Relaxed crystal structures

GdTaO4 (I41/a), relaxed in r2SCAN:
{"group": "I4_1/a", "origin": 2, "cell": {"a": 5.25, "c": 11.115}, "sites": [["Ta", "4a", 0, 0.25, 0.125], ["Gd", "4b", 0, 0.25, 0.625], ["O", "16f", 0.175, 0.0033, 0.2146]]}

GdYb4O4 (I4/m), relaxed in r2SCAN:
{"group": "I4/m", "cell": {"a": 7.663, "c": 4.807}, "sites": [["Gd", "2a", 0, 0, 0], ["Yb", "8h", 0.1932, 0.3933, 0], ["O", "8h", 0.3051, 0.1004, 0]]}

GdYb4O5 (I4/m), relaxed in r2SCAN:
{"group": "I4/m", "cell": {"a": 7.568, "c": 4.787}, "sites": [["Gd", "2a", 0, 0, 0], ["Yb", "8h", 0.1996, 0.3998, 0], ["O", "8h", 0.3027, 0.1007, 0], ["O", "2b", 0, 0, 0.5]]}

GdO (Fm-3m), relaxed in r2SCAN:
{"group": "Fm-3m", "cell": {"a": 4.874}, "sites": [["Gd", "4a", 0, 0, 0], ["O", "4b", 0.5, 0.5, 0.5]]}

GdBiHfO2 (I4mm), relaxed in r2SCAN:
{"group": "I4mm", "cell": {"a": 3.811, "c": 12.329}, "sites": [["Bi", "2a", 0, 0, 0], ["Gd", "2a", 0, 0, 0.3384], ["Hf", "2a", 0, 0, 0.6531], ["O", "4b", 0, 0.5, 0.2305]]}

GdYb4O5 (I4/mmm), relaxed in r2SCAN:
{"group": "I4/mmm", "cell": {"a": 3.39, "c": 23.924}, "sites": [["Gd", "2a", 0, 0, 0], ["Yb", "4e", 0, 0, 0.2004], ["Yb", "4e", 0, 0, 0.3992], ["O", "2b", 0, 0, 0.5], ["O", "4e", 0, 0, 0.1014], ["O", "4e", 0, 0, 0.2999]]}
